Relaxed crystal structures

VNiP8 (P-31c), relaxed in r2SCAN:
{"group": "P-31c", "cell": {"a": 6.227, "c": 8.74}, "sites": [["V", "2c", "1/3", "2/3", 0.25], ["Ni", "2b", 0, 0, 0], ["P", "4f", "1/3", "2/3", 0.5359], ["P", "12i", 0.3214, 0.2758, 0.1531]]}
